Relaxed point defects in Nd2MgZnSb2O2 (P-4m2)

Each is one defect in a periodic cell, named by the atoms that it adds and removes. Nearby atoms may have rearranged, and its site needn't be the most stable one. Unless it was free, the lattice is the bulk crystal's, which may come from another functional.

Nd in place of one O atom (Mg8Nd17O15Sb16Zn8, charge +4, atomic moments summing to 0.4 μB), loosely relaxed in r2SCAN:
64
Lattice="-8.4398 -8.4398 0 8.4398 -8.4398 0 0 -8.4398 9.6248" pbc="T T T"
O -4.184 -12.664 0.043
O 4.256 -12.657 0.042
O -2.072 -10.535 0.039
O -2.072 -6.346 0.039
O 2.165 -14.725 0.057
O -6.276 -10.595 0.057
O -4.183 -8.44 0.077
O -1.998 -14.629 0.244
O -1.998 -2.25 0.243
Nd 6.783 -8.439 0.345
Nd -4.154 -10.562 1.137
Nd 4.209 -10.629 1.137
Nd 0.066 -10.482 1.097
Nd 0.066 -6.399 1.097
Nd -4.154 -6.318 1.137
Nd 4.209 -6.252 1.137
Nd 0.222 -14.388 1.32
Nd 0.221 -2.493 1.319
Sb 1.903 -16.88 2.922
Sb -2.054 -12.687 3.038
Sb 6.386 -12.634 3.036
Sb -2.116 -8.44 3.048
Sb -6.374 -12.819 3.07
Sb 2.065 -12.504 3.075
Sb 2.155 -8.439 3.065
Sb -2.073 -16.879 3.22
Zn -4.378 -8.44 4.511
Mg 1.957 -14.734 4.673
Zn -4.225 -12.791 4.673
Zn 4.215 -12.529 4.674
Mg -6.486 -10.588 4.67
Mg 6.34 -14.694 4.754
Mg -2.099 -10.627 4.756
Zn -0.036 -8.439 4.817
Zn -0.021 -21.147 4.945
Mg -2.074 -19.044 4.927
Zn -4.287 -16.879 4.941
Mg -2.074 -14.716 4.929
Zn -0.021 -12.613 4.946
Zn 0.038 -16.879 5.024
Mg 2.043 -10.468 4.962
Mg 2.043 -6.412 4.962
Sb 4.075 -14.604 6.399
Sb -4.37 -10.713 6.397
Sb 0.041 -19.021 6.688
Sb -4.219 -14.763 6.66
Sb 0.043 -14.737 6.687
Sb 4.221 -10.553 6.659
Sb -0.094 -10.451 6.748
Sb -0.096 -6.426 6.747
Nd 5.769 -16.879 7.195
Nd 2.184 -21.076 8.517
Nd -2.091 -16.88 8.549
Nd 2.143 -16.88 8.483
Nd 2.185 -12.684 8.517
Nd -2.054 -21.069 8.599
Nd -6.219 -16.88 8.619
Nd -2.054 -12.692 8.6
O 4.523 -16.88 9.374
O 0.094 -20.992 9.616
O 2.212 -18.939 9.607
O 0.054 -16.881 9.591
O 2.212 -14.821 9.607
O 0.094 -12.769 9.616

Nd in place of one O atom (Mg8Nd17O15Sb16Zn8, charge -2, atomic moments summing to 0.6 μB), loosely relaxed in r2SCAN:
64
Lattice="-8.4398 -8.4398 0 8.4398 -8.4398 0 0 -8.4398 9.6248" pbc="T T T"
O 2.245 -14.617 0.028
O -4.135 -12.684 0.004
O -6.194 -10.703 0.03
O -2.065 -10.513 0.039
O -2.065 -6.366 0.041
O -4.135 -4.195 0.004
O -4.148 -8.439 0.141
O -1.958 -14.611 0.194
O -1.959 -2.269 0.195
Nd 7.119 -8.44 0.362
Nd 4.295 -10.552 1.03
Nd 4.295 -6.328 1.03
Nd -4.168 -10.594 1.149
Nd 0.072 -10.456 1.112
Nd 0.072 -6.423 1.112
Nd -4.168 -6.286 1.148
Nd 0.217 -14.23 1.252
Nd 0.216 -2.649 1.252
Sb 1.321 -16.877 2.419
Sb -2.015 -12.652 3.012
Sb 6.43 -12.671 3.015
Sb 2.251 -12.577 3.048
Sb -6.192 -12.74 3.051
Sb -2.488 -16.883 3.197
Sb 1.938 -8.442 3.191
Sb -2.234 -8.443 3.251
Mg 2.037 -18.678 4.509
Mg 2.037 -15.08 4.506
Zn -4.161 -12.779 4.746
Zn 4.277 -12.539 4.746
Zn -0.159 -16.881 4.779
Zn 3.956 -16.88 4.841
Mg -2.121 -19.013 4.876
Mg -2.121 -14.747 4.874
Mg 6.486 -14.626 4.928
Zn -8.346 -12.678 4.898
Zn 0.095 -12.642 4.895
Mg -1.948 -10.7 4.932
Mg -6.526 -14.74 5.024
Mg 1.91 -10.583 5.028
Zn -0.092 -8.441 5.023
Zn 4.024 -8.441 5.005
Sb 4.111 -14.53 6.486
Sb -4.325 -10.791 6.488
Sb 0.074 -18.981 6.565
Sb 0.077 -14.782 6.563
Sb -4.259 -14.757 6.682
Sb 4.18 -10.563 6.684
Sb -0.056 -6.499 7.042
Sb -0.055 -10.373 7.051
Nd 5.793 -16.881 7.385
Nd 2.134 -16.88 8.404
Nd -2.047 -21.043 8.521
Nd 2.227 -21.039 8.47
Nd -2.126 -16.879 8.541
Nd -2.046 -12.716 8.521
Nd 2.226 -12.719 8.47
Nd -6.268 -16.879 8.706
O 4.423 -16.88 9.363
O 0.097 -20.853 9.515
O 0.097 -12.906 9.514
O 2.199 -18.885 9.602
O 0.03 -16.88 9.589
O 2.199 -14.874 9.601

Nd in place of one Sb atom (Mg8Nd17O16Sb15Zn8, charge +2, atomic moments summing to 1 μB), loosely relaxed in r2SCAN:
64
Lattice="-8.4398 -8.4398 0 8.4398 -8.4398 0 0 -8.4398 9.6248" pbc="T T T"
O -4.199 -12.668 0.04
O 4.192 -12.656 0.011
O -4.248 -8.448 0.01
O 4.24 -8.436 0.039
O -2.09 -10.568 0.051
O 2.1 -10.577 0.057
O -6.34 -10.526 0.056
O 6.35 -10.535 0.051
O -2.063 -6.332 0.116
O 2.067 -6.332 0.092
O 0.006 -8.426 0.183
O 0.006 -4.239 0.182
Nd 0.003 -14.772 1.046
Nd 4.221 -10.554 1.135
Nd -4.218 -10.549 1.134
Nd -4.266 -6.332 1.098
Nd 4.256 -6.332 1.121
Nd 0.001 -10.598 1.168
Nd 0.001 -2.066 1.167
Nd 0.006 -6.332 1.266
Sb -2.246 -17.011 2.845
Sb 2.258 -16.994 2.835
Sb -2.247 -12.534 2.848
Sb 2.257 -12.55 2.838
Sb -6.211 -12.652 3.122
Sb 6.211 -12.668 3.118
Sb 2.23 -8.453 3.123
Sb -2.229 -8.436 3.117
Zn 0.004 -16.693 4.281
Mg 2.012 -14.772 4.347
Zn 0.003 -12.847 4.283
Mg -2.001 -14.772 4.353
Zn 0 -8.135 4.486
Zn 0 -4.532 4.487
Mg -2.035 -18.941 4.879
Mg 2.033 -18.929 4.874
Zn -4.087 -16.922 4.895
Zn 4.093 -16.919 4.891
Zn -4.088 -12.621 4.896
Zn 4.093 -12.624 4.893
Mg -2.037 -10.601 4.88
Mg 2.034 -10.615 4.877
Mg -6.06 -14.772 4.96
Mg 6.055 -14.772 4.964
Sb 0 -6.333 6.538
Sb -0.002 -18.211 6.592
Sb -3.671 -14.771 6.593
Sb 3.669 -14.773 6.592
Sb -0.005 -11.328 6.596
Sb 4.219 -10.554 6.648
Sb -4.224 -10.548 6.647
Nd 0.013 -14.769 6.684
Nd -2.13 -21.072 8.562
Nd 2.125 -21.071 8.55
Nd -6.314 -16.912 8.551
Nd 6.309 -16.911 8.562
Nd -2.111 -16.91 8.731
Nd 2.126 -16.929 8.717
Nd -2.112 -12.634 8.731
Nd 2.127 -12.615 8.717
O -0.002 -21.092 9.583
O -6.335 -14.771 9.551
O 6.334 -14.771 9.566
O -0.002 -8.451 9.583

Nd in place of one Sb atom (Mg8Nd17O16Sb15Zn8, charge +4), relaxed in r2SCAN:
64
Lattice="-8.4398 -8.4398 0 8.4398 -8.4398 0 0 -8.4398 9.6248" pbc="T T T"
O -4.199 -12.654 0.063
O 4.192 -12.63 0.079
O -2.137 -10.604 0.055
O 2.134 -10.589 0.067
O -6.306 -10.513 0.066
O 6.302 -10.498 0.054
O -4.247 -8.473 0.077
O 4.24 -8.449 0.063
Nd 0.005 -14.772 1.072
Nd -0.01 -10.58 1.084
Nd -4.222 -6.332 1.084
Nd 4.247 -6.332 1.093
Nd -0.01 -2.08 1.084
Nd -4.223 -10.562 1.247
Nd 4.215 -10.54 1.247
Nd -0.063 -6.334 1.411
Sb -2.045 -16.889 2.997
Sb 2.057 -16.866 2.991
Sb -6.329 -12.711 2.971
Sb -2.045 -12.655 2.996
Sb 2.059 -12.676 2.99
Sb 6.344 -12.687 2.977
Sb -2.097 -8.418 2.979
Sb 2.111 -8.391 2.975
Zn -4.127 -16.842 4.746
Zn 4.141 -16.84 4.739
Zn -4.125 -12.698 4.743
Zn 4.14 -12.704 4.739
Zn 0.012 -8.41 4.745
Zn 0.014 -4.254 4.744
Zn 0.013 -16.909 4.804
Mg -1.747 -14.772 4.788
Mg 1.778 -14.772 4.808
Zn 0.013 -12.635 4.802
Mg -6.353 -10.58 4.75
Mg 6.351 -10.579 4.784
Mg -2.089 -10.526 4.785
Mg 2.089 -10.525 4.751
Mg -6.21 -14.769 4.867
Mg 6.248 -14.771 4.851
Sb 4.208 -10.559 6.526
Sb -4.235 -10.547 6.524
Sb 0.009 -18.956 6.603
Sb -3.934 -14.77 6.567
Sb 3.994 -14.773 6.56
Sb 0.01 -10.589 6.602
Sb 0.017 -6.332 6.577
Nd -0.008 -14.772 7.923
Nd -2.112 -21.116 8.536
Nd 2.113 -21.108 8.548
Nd -2.314 -17.102 8.526
Nd 2.297 -17.1 8.526
Nd -6.325 -16.874 8.546
Nd 6.326 -16.868 8.534
Nd -2.317 -12.441 8.525
Nd 2.3 -12.443 8.526
O -0.019 -16.745 9.268
O 1.889 -14.772 9.271
O -0.019 -12.801 9.261
O -1.941 -14.772 9.364
O -0.001 -21.09 9.605
O -6.292 -14.772 9.604
O 6.315 -14.772 9.619
O -0.001 -8.453 9.602

Nd in place of one Sb atom (Mg8Nd17O16Sb15Zn8, charge -2), loosely relaxed in r2SCAN:
64
Lattice="-8.4398 -8.4398 0 8.4398 -8.4398 0 0 -8.4398 9.6248" pbc="T T T"
O -0.01 -16.853 0.021
O 2.121 -14.754 0.007
O 2.09 -10.577 0.019
O 6.297 -10.489 0.013
O 2.063 -2.115 0.003
O 4.169 -12.652 0.065
O -2.179 -10.649 0.052
O -4.301 -8.462 0.101
Nd 4.148 -6.334 0.996
Nd -0.029 -14.756 1.125
Nd -0.024 -10.575 1.091
Nd -4.237 -6.319 1.127
Nd -0.043 -6.345 1.112
Nd -0.037 -2.106 1.074
Nd -4.326 -10.645 1.191
Nd 4.183 -10.497 1.159
Sb -2.242 -12.678 2.786
Sb -2.115 -16.865 2.868
Sb 2.095 -16.851 3.037
Sb -6.374 -12.715 3.012
Sb 6.349 -12.654 2.973
Sb -2.06 -8.486 3.001
Sb 2.159 -8.393 2.973
Sb 1.964 -12.693 3.077
Mg -1.546 -14.65 4.646
Mg -2.014 -18.89 4.728
Zn -4.072 -16.859 4.707
Zn -4.082 -12.74 4.734
Zn 4.177 -12.705 4.69
Zn -4.215 -8.426 4.717
Zn 0.065 -8.342 4.704
Mg -1.936 -10.748 4.761
Mg -6.359 -10.559 4.789
Mg 2.065 -10.534 4.793
Mg -2.045 -6.337 4.781
Zn -0.004 -4.214 4.793
Mg -6.096 -14.787 4.887
Mg 1.84 -14.674 5.11
Zn 0.298 -16.691 5.287
Zn 0.078 -12.724 5.725
Sb -3.78 -14.832 6.522
Sb 4.27 -14.788 6.534
Sb -4.174 -10.596 6.507
Sb 4.252 -10.565 6.513
Sb 0.118 -6.273 6.558
Sb -0.037 -19.012 6.663
Sb 0.038 -10.227 6.67
Nd -0.308 -14.891 7.496
Nd 2.149 -17.004 8.42
Nd 2.118 -12.569 8.402
Nd -2.143 -21.127 8.515
Nd 6.323 -16.852 8.527
Nd -2.267 -12.5 8.521
Nd 2.1 -21.097 8.557
Nd -2.311 -17.09 8.637
Nd -6.349 -16.871 8.574
O 1.92 -14.794 9.324
O -0.071 -12.726 9.405
O -0.068 -16.876 9.5
O -2.092 -14.793 9.518
O 4.139 -12.674 9.545
O -0.017 -21.11 9.604
O 4.181 -16.899 9.562
O 6.302 -14.767 9.582

Nd in place of one Sb atom (Mg8Nd17O16Sb15Zn8, charge -4), loosely relaxed in r2SCAN:
64
Lattice="-8.4398 -8.4398 0 8.4398 -8.4398 0 0 -8.4398 9.6248" pbc="T T T"
O 2.16 -10.684 0.025
O -6.309 -10.432 0.012
O 4.251 -8.484 0.029
O -2.054 -2.062 0
O 0.044 -4.162 0.05
Nd -4.154 -6.336 0.946
Nd 0 -14.761 1.135
Nd 0.004 -10.633 1.108
Nd 4.31 -10.636 1.136
Nd -4.166 -10.503 1.101
Nd 4.189 -6.304 1.067
Nd 0.033 -6.337 1.15
Nd 0.019 -2.019 1.154
Sb 2.263 -16.862 2.78
Sb 2.23 -12.663 2.802
Sb -2.183 -12.678 2.902
Sb -2.133 -8.422 2.927
Sb 6.279 -12.728 2.964
Sb -6.342 -12.613 3
Sb 2.112 -8.465 2.974
Sb -2.03 -16.881 3.054
Mg 1.546 -14.76 4.588
Zn -0.049 -8.339 4.635
Zn 4.111 -16.859 4.739
Zn -4.16 -16.833 4.724
Zn -4.198 -12.697 4.736
Mg -2.035 -10.648 4.748
Zn -0.043 -4.295 4.655
Mg 1.941 -18.762 4.775
Zn 4.048 -12.731 4.802
Mg 1.947 -10.725 4.761
Mg 6.337 -10.575 4.787
Mg 2.079 -6.329 4.778
Mg 6.048 -14.797 4.852
Mg -1.686 -14.6 5.069
Zn -0.233 -16.776 5.598
Zn 0.083 -12.723 5.973
Sb -4.229 -14.775 6.514
Sb 3.813 -14.821 6.549
Sb 4.161 -10.555 6.517
Sb -4.246 -10.547 6.497
Sb -0.141 -6.311 6.482
Sb -0.043 -19.28 6.639
Sb -0.041 -10.194 6.624
Nd 0.485 -14.88 7.453
Nd -2.06 -16.996 8.417
Nd -2.115 -21.122 8.519
Nd 2.141 -21.142 8.483
Nd 6.334 -16.864 8.538
Nd -6.315 -16.842 8.491
Nd -1.995 -12.561 8.454
Nd 2.229 -17.129 8.585
Nd 2.138 -12.443 8.551
O -1.834 -14.779 9.313
O -4.151 -16.856 9.48
O 0.062 -16.93 9.544
O -4.134 -12.686 9.485
O -0.001 -25.264 9.62
O 0.001 -21.147 9.604
O -2.07 -19.042 9.593
O -6.31 -14.765 9.56
O 2.058 -14.779 9.552
O 6.311 -14.771 9.601
O 4.214 -12.634 9.583

Nd in place of one Sb atom (Mg8Nd17O16Sb15Zn8, charge +3, atomic moments summing to 0.6 μB), loosely relaxed in r2SCAN:
64
Lattice="-8.4398 -8.4398 0 8.4398 -8.4398 0 0 -8.4398 9.6248" pbc="T T T"
O -4.195 -12.651 0.06
O 4.188 -12.64 0.069
O -2.131 -10.603 0.054
O 2.128 -10.592 0.063
O -6.312 -10.512 0.062
O 6.31 -10.501 0.052
O -4.252 -8.464 0.07
O 4.246 -8.454 0.059
Nd -0.002 -14.772 1.064
Nd -0.01 -10.56 1.077
Nd -4.218 -6.333 1.079
Nd 4.213 -6.334 1.078
Nd -0.01 -2.094 1.079
Nd -4.223 -10.559 1.218
Nd 4.218 -10.543 1.219
Nd -0.039 -6.338 1.271
Sb -2.063 -16.897 2.98
Sb 2.066 -16.888 2.971
Sb -6.317 -12.699 2.997
Sb 2.068 -12.655 2.972
Sb 6.337 -12.687 3
Sb -2.066 -12.646 2.98
Sb -2.103 -8.416 3.001
Sb 2.124 -8.4 3.001
Zn 4.136 -16.852 4.741
Mg -1.774 -14.772 4.742
Zn 4.137 -12.692 4.743
Zn 0.014 -8.415 4.744
Zn 0.015 -4.253 4.741
Zn -4.121 -16.857 4.763
Zn 0.006 -16.892 4.773
Mg 1.789 -14.772 4.751
Zn -4.124 -12.684 4.766
Zn 0.006 -12.647 4.764
Mg -6.343 -10.568 4.767
Mg 6.35 -10.57 4.79
Mg -2.094 -10.534 4.791
Mg 2.099 -10.536 4.766
Mg -6.203 -14.77 4.871
Mg 6.233 -14.772 4.863
Sb 4.215 -10.563 6.548
Sb 0.015 -18.921 6.604
Sb -3.92 -14.768 6.574
Sb 3.959 -14.77 6.564
Sb 0.011 -10.632 6.6
Sb -4.227 -10.546 6.551
Sb 0.016 -6.333 6.581
Nd 0.001 -14.77 7.747
Nd -2.115 -21.108 8.545
Nd -2.266 -17.052 8.549
Nd 2.255 -17.051 8.55
Nd 6.325 -16.875 8.543
Nd -2.267 -12.491 8.545
Nd 2.256 -12.492 8.545
Nd 2.114 -21.102 8.553
Nd -6.324 -16.882 8.552
O -0.012 -16.77 9.351
O -1.982 -14.771 9.42
O 1.952 -14.77 9.37
O -0.012 -12.773 9.358
O -0.002 -21.09 9.605
O -6.302 -14.772 9.597
O 6.311 -14.772 9.609
O -0.001 -8.451 9.598

Nd in place of one Sb atom (Mg8Nd17O16Sb15Zn8, charge +1, atomic moments summing to 0.5 μB), loosely relaxed in r2SCAN:
64
Lattice="-8.4398 -8.4398 0 8.4398 -8.4398 0 0 -8.4398 9.6248" pbc="T T T"
O -4.201 -12.668 0.024
O 4.193 -12.662 0
O -4.248 -8.442 0
O 4.239 -8.435 0.025
O -2.097 -10.566 0.054
O 2.105 -10.572 0.059
O -6.335 -10.532 0.056
O 6.343 -10.539 0.051
O -2.061 -6.332 0.104
O 2.066 -6.331 0.083
O 0.003 -8.428 0.193
O 0.003 -4.238 0.187
Nd 0.002 -14.772 1.042
Nd 4.222 -10.556 1.136
Nd -4.218 -10.547 1.136
Nd -4.267 -6.332 1.084
Nd 4.259 -6.332 1.104
Nd 0.002 -10.597 1.17
Nd 0.001 -2.068 1.166
Nd 0.004 -6.332 1.27
Sb -2.228 -17.022 2.843
Sb 2.238 -17.002 2.832
Sb -2.231 -12.525 2.842
Sb 2.24 -12.544 2.834
Sb -6.215 -12.656 3.111
Sb 6.218 -12.671 3.107
Sb -2.221 -8.433 3.111
Sb 2.225 -8.448 3.114
Mg -1.941 -14.772 4.332
Mg 1.949 -14.771 4.332
Zn 0.004 -16.696 4.405
Zn 0.004 -12.842 4.402
Zn 0.002 -8.231 4.548
Zn 0.001 -4.451 4.535
Mg -2.03 -18.947 4.876
Mg 2.027 -18.934 4.871
Zn -4.077 -16.915 4.869
Zn 4.085 -16.913 4.87
Mg -6.073 -14.771 4.949
Zn -4.08 -12.625 4.868
Zn 4.089 -12.627 4.868
Mg -2.035 -10.599 4.876
Mg 2.033 -10.611 4.873
Mg 6.069 -14.771 4.951
Sb -0.001 -6.337 6.527
Sb -3.671 -14.768 6.571
Sb 3.665 -14.768 6.568
Sb 4.222 -10.552 6.635
Sb -4.223 -10.55 6.635
Sb -0.002 -18.425 6.671
Nd 0.011 -14.769 6.665
Sb -0.003 -11.104 6.67
Nd -2.12 -21.059 8.55
Nd 2.115 -21.058 8.539
Nd -6.323 -16.925 8.537
Nd 6.32 -16.924 8.548
Nd -2.101 -16.913 8.717
Nd 2.114 -16.929 8.708
Nd -2.102 -12.63 8.714
Nd 2.115 -12.614 8.705
O -6.338 -14.772 9.546
O -0.002 -21.094 9.593
O 6.338 -14.772 9.559
O -0.002 -8.449 9.591

Nd in place of one Sb atom (Mg8Nd17O16Sb15Zn8, charge -1, atomic moments summing to 0.5 μB), loosely relaxed in r2SCAN:
64
Lattice="-8.4398 -8.4398 0 8.4398 -8.4398 0 0 -8.4398 9.6248" pbc="T T T"
O -0.005 -16.857 0.046
O 4.213 -12.662 0.034
O 6.326 -10.533 0.003
O 4.239 -8.479 0.012
O -2.171 -10.673 0.072
O 2.123 -10.606 0.053
O -4.323 -8.463 0.094
Nd 4.184 -6.314 1.016
Nd -0.015 -14.735 1.119
Nd -0.01 -10.598 1.119
Nd -4.241 -6.314 1.117
Nd -0.029 -6.341 1.122
Nd -0.026 -2.114 1.089
Nd -4.336 -10.658 1.175
Nd 4.233 -10.57 1.177
Sb -2.266 -12.646 2.779
Sb -2.122 -16.881 2.914
Sb 2.181 -16.866 2.978
Sb 6.35 -12.668 3
Sb -2.096 -8.457 2.994
Sb 2.196 -8.381 2.968
Sb -6.37 -12.675 3.055
Sb 1.975 -12.674 3.075
Zn 0.061 -8.312 4.637
Zn 0.014 -16.649 4.656
Mg -1.667 -14.513 4.663
Zn -4.117 -12.72 4.746
Zn 4.155 -12.721 4.714
Zn -0.004 -21.055 4.787
Mg -2.059 -18.939 4.774
Mg 2.057 -18.926 4.821
Zn -4.095 -16.888 4.76
Mg -1.955 -10.73 4.759
Mg 2.059 -10.535 4.786
Zn -4.204 -8.446 4.777
Mg -2.082 -6.344 4.811
Mg -6.11 -14.788 4.888
Mg 1.85 -14.727 5.022
Zn 0.088 -12.759 5.819
Sb -4.195 -10.619 6.532
Sb 4.222 -10.592 6.535
Sb -3.837 -14.863 6.553
Sb 4.246 -14.819 6.562
Sb 0.03 -10.186 6.629
Sb 0.108 -6.208 6.554
Sb -0.042 -18.658 6.657
Nd -0.235 -15.118 7.411
Nd 2.109 -12.603 8.416
Nd -2.136 -21.12 8.501
Nd 2.122 -21.098 8.548
Nd 2.217 -17.029 8.525
Nd 6.344 -16.868 8.549
Nd -2.19 -12.556 8.488
Nd -6.353 -16.876 8.575
Nd -2.295 -17.095 8.703
O 1.942 -14.806 9.363
O -2.06 -14.795 9.512
O -0.044 -12.732 9.457
O 4.145 -12.687 9.544
O 2.12 -23.182 9.616
O -0.006 -21.097 9.571
O -0.038 -16.884 9.582
O 6.32 -14.758 9.588
O 2.053 -10.57 9.618

Nd in place of one Sb atom (Mg8Nd17O16Sb15Zn8, charge -3, atomic moments summing to 0.5 μB), loosely relaxed in r2SCAN:
64
Lattice="-8.4398 -8.4398 0 8.4398 -8.4398 0 0 -8.4398 9.6248" pbc="T T T"
O 0.004 -16.84 0.004
O 2.179 -10.67 0.039
O -6.3 -10.461 0.005
O -2.057 -2.081 0.001
O 4.282 -8.486 0.075
Nd -4.156 -6.337 0.962
Nd 0.011 -14.758 1.121
Nd 0.015 -10.606 1.09
Nd -4.17 -10.509 1.117
Nd 0.017 -6.34 1.134
Nd 4.211 -6.301 1.087
Nd 0.026 -2.059 1.117
Nd 4.321 -10.645 1.166
Sb 2.212 -16.854 2.807
Sb 2.212 -12.687 2.826
Sb -2.157 -12.679 2.922
Sb -2.131 -8.422 2.938
Sb 6.297 -12.735 2.98
Sb -6.356 -12.63 2.992
Sb 2.105 -8.468 2.981
Sb -2.031 -16.855 3.061
Mg 1.55 -14.759 4.632
Mg 1.976 -18.816 4.742
Zn 4.119 -16.871 4.699
Zn -4.167 -16.835 4.722
Zn -4.211 -12.69 4.727
Zn -0.043 -8.346 4.655
Zn -0.029 -4.259 4.719
Zn 4.048 -12.746 4.787
Mg 1.966 -10.703 4.759
Mg -2.031 -10.628 4.757
Mg 6.338 -10.589 4.779
Mg 2.076 -6.331 4.778
Mg 6.084 -14.806 4.858
Mg -1.746 -14.526 5.079
Zn -0.402 -16.722 5.465
Zn 0.113 -12.726 5.898
Sb -4.233 -14.777 6.523
Sb 3.811 -14.843 6.528
Sb 4.169 -10.576 6.516
Sb -4.235 -10.545 6.495
Sb -0.118 -6.309 6.508
Sb -0.002 -19.156 6.642
Sb -0.027 -10.211 6.645
Nd 0.378 -14.908 7.464
Nd -2.101 -17.012 8.422
Nd -2.048 -12.559 8.431
Nd -2.102 -21.114 8.519
Nd 2.146 -21.133 8.488
Nd 6.345 -16.863 8.549
Nd -6.316 -16.847 8.498
Nd 2.194 -12.477 8.537
Nd 2.284 -17.103 8.619
O -1.865 -14.786 9.298
O -4.168 -16.864 9.507
O 0.062 -16.903 9.507
O 2.072 -14.788 9.533
O -4.14 -12.688 9.511
O -4.2 -21.081 9.607
O 0.009 -21.129 9.6
O -2.075 -19.041 9.606
O -6.304 -14.762 9.569
O 6.321 -14.764 9.61
O 0.049 -12.654 9.57

Nd in place of one Mg atom (Mg7Nd17O16Sb16Zn8, charge +1), loosely relaxed in r2SCAN:
64
Lattice="-8.4398 -8.4398 0 8.4398 -8.4398 0 0 -8.4398 9.6248" pbc="T T T"
O -2.102 -14.77 0.015
O 4.202 -12.657 0.009
O -4.237 -8.441 0.009
O -6.329 -6.33 -0.001
O -2.121 -6.33 0.024
O 2.11 -6.329 0
Nd -0.012 -14.77 1.063
Nd -4.228 -10.57 1.067
Nd -0.004 -10.533 1.069
Nd 4.211 -10.529 1.067
Nd -4.221 -6.329 1.07
Nd -0.002 -6.329 1.09
Nd 4.212 -6.33 1.089
Nd -0.002 -2.126 1.069
Sb 2.108 -17.029 2.968
Sb -2.116 -16.897 2.999
Sb -6.324 -12.653 3.035
Sb -2.119 -12.641 2.998
Sb 6.343 -12.641 2.99
Sb 2.105 -12.508 2.968
Sb -2.097 -8.459 2.99
Sb 2.118 -8.445 3.036
Mg -2.08 -6.33 4.741
Zn -0.096 -16.984 4.82
Zn -4.215 -16.877 4.812
Mg -6.33 -14.769 4.817
Mg -2.135 -14.769 4.752
Nd 2.097 -14.77 4.776
Zn -4.216 -12.662 4.811
Zn -0.096 -12.557 4.817
Zn 4.314 -12.564 4.802
Mg 6.327 -10.554 4.807
Mg -2.114 -10.547 4.808
Zn -4.126 -8.535 4.803
Zn 0.002 -8.436 4.804
Zn 0.002 -4.224 4.803
Mg 2.11 -19.028 4.91
Mg 2.11 -10.511 4.912
Sb -0.031 -19.003 6.64
Sb -4.211 -14.769 6.605
Sb -4.193 -10.556 6.641
Sb -0.031 -10.536 6.639
Sb 4.249 -10.543 6.64
Sb -0.011 -6.33 6.597
Sb -0.12 -14.771 6.682
Sb 4.335 -14.768 6.653
Nd -2.097 -21.099 8.536
Nd 2.11 -21.103 8.521
Nd -6.33 -16.876 8.52
Nd -2.128 -16.876 8.54
Nd 2.11 -16.877 8.536
Nd 6.343 -16.88 8.536
Nd -2.128 -12.664 8.54
Nd 2.108 -12.66 8.537
O 0.011 -21.103 9.624
O -2.109 -18.99 9.622
O 2.109 -18.979 9.592
O -8.429 -16.877 9.623
O -0.003 -16.865 9.616
O 4.216 -16.862 9.614
O -0.004 -12.673 9.617
O 4.215 -12.677 9.614
O 2.11 -10.559 9.593
O -2.108 -10.549 9.622

Nd in place of one Zn atom (Mg8Nd17O16Sb16Zn7, charge +1), loosely relaxed in r2SCAN:
64
Lattice="-8.4398 -8.4398 0 8.4398 -8.4398 0 0 -8.4398 9.6248" pbc="T T T"
O -6.341 -10.517 0.011
O 6.348 -10.518 0.01
O 0.002 -8.439 0.001
O -6.341 -6.361 0.012
O 6.347 -6.361 0.011
O -0.001 -12.673 0.089
O -0.002 -4.207 0.086
Nd -4.203 -10.53 1.05
Nd -0.002 -14.795 1.102
Nd -0.002 -10.536 1.113
Nd 4.2 -10.535 1.053
Nd -4.202 -6.349 1.051
Nd -0.002 -6.343 1.113
Nd 4.199 -6.345 1.054
Nd -0.001 -2.086 1.1
Sb -6.25 -12.687 2.95
Sb 2.191 -12.628 2.947
Sb -2.306 -16.881 2.987
Sb 2.312 -16.879 2.974
Sb 6.245 -12.682 2.951
Sb -2.196 -12.634 2.951
Sb -2.13 -8.441 3.058
Sb 2.134 -8.438 3.066
Zn 0 -12.593 4.542
Zn -0.001 -4.285 4.544
Mg -6.311 -14.748 4.82
Mg 6.305 -14.748 4.815
Mg -2.24 -14.645 4.803
Mg 2.245 -14.641 4.791
Zn -4.218 -12.661 4.845
Zn 4.221 -12.657 4.844
Mg -6.196 -10.677 4.793
Mg 6.199 -10.674 4.806
Mg -2.135 -10.571 4.816
Mg 2.128 -10.57 4.819
Zn 0.001 -8.44 4.837
Nd 0.007 -16.88 4.853
Zn -4.294 -16.879 4.99
Zn 4.297 -16.879 4.985
Sb 0.005 -19.251 6.623
Sb 0.005 -14.509 6.62
Sb -0.002 -10.595 6.562
Sb -0.003 -6.286 6.562
Sb -4.234 -14.734 6.677
Sb 4.234 -14.734 6.674
Sb -4.206 -10.582 6.676
Sb 4.201 -10.583 6.678
Nd -6.343 -16.879 8.508
Nd -2.093 -16.88 8.535
Nd 2.102 -16.879 8.536
Nd 6.345 -16.879 8.512
Nd -2.084 -21.125 8.57
Nd 2.088 -21.123 8.57
Nd -2.085 -12.634 8.571
Nd 2.089 -12.635 8.57
O -2.073 -18.979 9.606
O 2.077 -18.973 9.618
O -4.205 -16.879 9.551
O 4.204 -16.879 9.564
O -2.073 -14.78 9.606
O 2.077 -14.786 9.617
O -4.224 -12.66 9.615
O 4.217 -12.66 9.615
O 0 -8.439 9.612
